Relaxed structures from a DFT study of self-trapped holes (a peroxide at charge +2) in amorphous In-Ga-Zn oxide (In:Ga:Zn = 1:2:1)

They can include metastable forms and reference structures, such as a clean host or a free molecule. Learned potentials proposed many of the starting structures, and made any amorphous part.

A periodic cell (Ga36In18O99Zn18, charge +1, net moment 1 μB), relaxed in HSE06:
171
Lattice="12.9681 0 0 0 12.9681 0 0 0 12.9681" pbc="T T T"
In 8.574 12.852 0.035
Ga 5.854 10.748 0.091
Ga 1.207 6.344 0.235
Ga 11.425 8.425 0.2
O 2.636 7.648 0.262
Zn 3.432 3.987 0.44
O 5.181 4.975 0.402
O 12.783 4.955 0.41
O 11.61 10.269 0.483
O 2.227 12.918 0.555
Ga 1.741 1.779 0.679
O 6.877 9.311 0.713
O 9.681 8.254 0.809
Ga 8.662 9.844 0.801
In 11.198 1.493 0.919
O 0.008 7.707 0.924
O 3.68 2.13 1.019
O 7.699 3.635 1.149
O 7.237 11.829 1.101
O 4.744 11.911 1.082
Ga 9.133 6.513 1.187
O 2.314 5.295 1.335
O 1.818 10.272 1.437
O 9.219 1.16 1.569
O 7.369 6.559 1.633
Ga 6.502 4.967 1.691
Zn 3.48 6.738 1.752
Ga 0.029 4.12 2.039
O 11.879 12.764 2.02
Ga 0.825 8.914 2.097
O 1.123 2.611 2.206
O 11.394 3.141 2.213
Zn 6.4 8.164 2.241
O 9.44 10.664 2.323
Ga 11.276 11.031 2.301
Ga 6.09 12.597 2.345
O 6.403 1.453 2.433
Ga 8.02 2.257 2.377
O 10.327 5.905 2.383
In 2.958 11.739 2.406
Zn 4.531 1.986 2.751
O 4.629 7.673 2.876
O 12.28 9.57 2.98
O 4.324 0.11 3.349
O 1.835 7.891 3.274
O 6.204 4.689 3.459
O 1.193 12.259 3.458
O 0.546 4.777 3.73
Ga 12.501 0.121 3.793
O 8.814 3.048 3.839
O 3.67 3.302 3.836
O 7.343 8.739 3.84
Ga 10.678 2.907 3.894
O 6.7 11.743 3.874
Ga 3.479 8.585 3.974
O 3.649 10.435 4.026
Ga 10.633 6.149 4.113
In 1.708 3.036 4.223
In 8.38 10.579 4.163
Zn 0.703 6.683 4.293
O 11.429 11.544 4.388
O 11.269 1.307 4.527
Ga 4.858 4.338 4.696
O 11.837 7.389 4.744
Ga 11.612 9.473 4.716
O 1.061 1.131 4.805
O 11.06 4.441 4.904
In 7.76 4.336 5.096
In 5.081 12.183 5.059
O 9.096 6.379 5.166
Ga 7.636 7.612 5.197
O 9.823 9.345 5.165
O 6.04 3.229 5.604
O 6.751 6.112 5.85
O 3.253 8.321 5.793
Zn 10.46 12.724 5.768
Zn 3.022 10.226 6.037
O 4.082 5.323 6.052
Ga 1.921 0.286 6.156
O 1.572 11.441 6.214
O 8.697 11.459 6.204
O 1.52 3.553 6.342
In 12.639 4.532 6.283
O 0.843 6.381 6.273
O 12.611 9.456 6.293
O 3.703 0.189 6.417
O 6.109 0.407 6.659
O 9.382 1.158 6.685
Zn 2.747 6.689 6.688
O 7.607 8.661 6.731
O 4.904 10.709 6.699
O 8.851 4.105 6.934
Ga 9.153 9.698 6.925
Ga 0.05 11.045 7.116
Ga 5.499 5.835 7.169
In 12.342 7.606 7.168
In 9.422 6.2 7.273
O 11.538 12.041 7.323
In 5.543 2.421 7.393
Ga 10.011 2.671 7.367
O 11.863 2.851 7.396
Zn 5.866 9.181 7.44
In 7.959 0 7.631
O 11.461 5.666 7.667
O 10.258 8.123 7.687
O 1.197 0.674 7.847
Ga 4.914 12.281 7.76
Ga 2.428 3.87 7.911
O 5.185 7.394 8.047
O 5.993 4.457 8.222
O 3.718 2.617 8.376
O 2.647 5.636 8.435
Ga 0.079 1.999 8.535
O 9.17 10.299 8.713
O 7.021 1.945 8.818
O 0.881 10.98 8.825
Zn 10.553 11.759 8.909
O 6.436 12.133 8.932
In 7.757 3.952 9.115
O 3.703 11.924 9.119
Ga 1.961 12.467 9.119
O 9.729 3.038 9.214
O 12.772 8.221 9.188
O 1.25 3.261 9.303
Zn 10.786 4.713 9.337
O 8.985 5.737 9.295
O 5.948 9.48 9.503
O 9.139 12.919 9.519
In 10.364 8.643 9.767
O 12.067 1.287 9.938
Ga 5.405 7.758 9.855
Ga 0.252 9.84 10.119
Ga 2.942 5.961 10.221
In 7.774 10.36 10.301
O 11.398 10.443 10.293
Zn 4.806 10.913 10.345
In 3.219 2.388 10.439
O 1.873 0.648 10.537
In 6.552 0.679 10.454
Zn 12.735 6.751 10.522
O 3.652 7.65 10.484
In 10.03 1.494 10.616
O 11.999 4.912 10.725
O 8.562 8.47 10.7
O 4.023 4.569 10.821
O 6.322 6.608 10.917
Zn 8.324 6.608 11.067
O 4.722 1.187 11.245
O 7.166 4.027 11.177
Ga 0.192 0.684 11.314
Zn 0.66 4 11.291
O 1.413 5.995 11.29
O 1.509 9.695 11.417
O 11.408 7.809 11.454
O 6.486 11.593 11.456
Ga 5.645 5.031 11.562
O 12.915 11.902 11.676
O 8 1.474 11.755
Ga 3.036 8.777 11.897
O 4.391 10.003 12.017
Ga 11.123 11.316 11.992
O 2.125 3.046 12.131
O 10.56 0.14 12.23
O 9.162 10.857 12.231
O 10.164 2.962 12.253
Ga 8.361 3.374 12.428
Zn 11.035 4.77 12.466
O 9.225 5.573 12.531
O 12.964 1.745 12.781
Zn 1.283 11.237 12.846
Zn 4.083 0.476 12.915
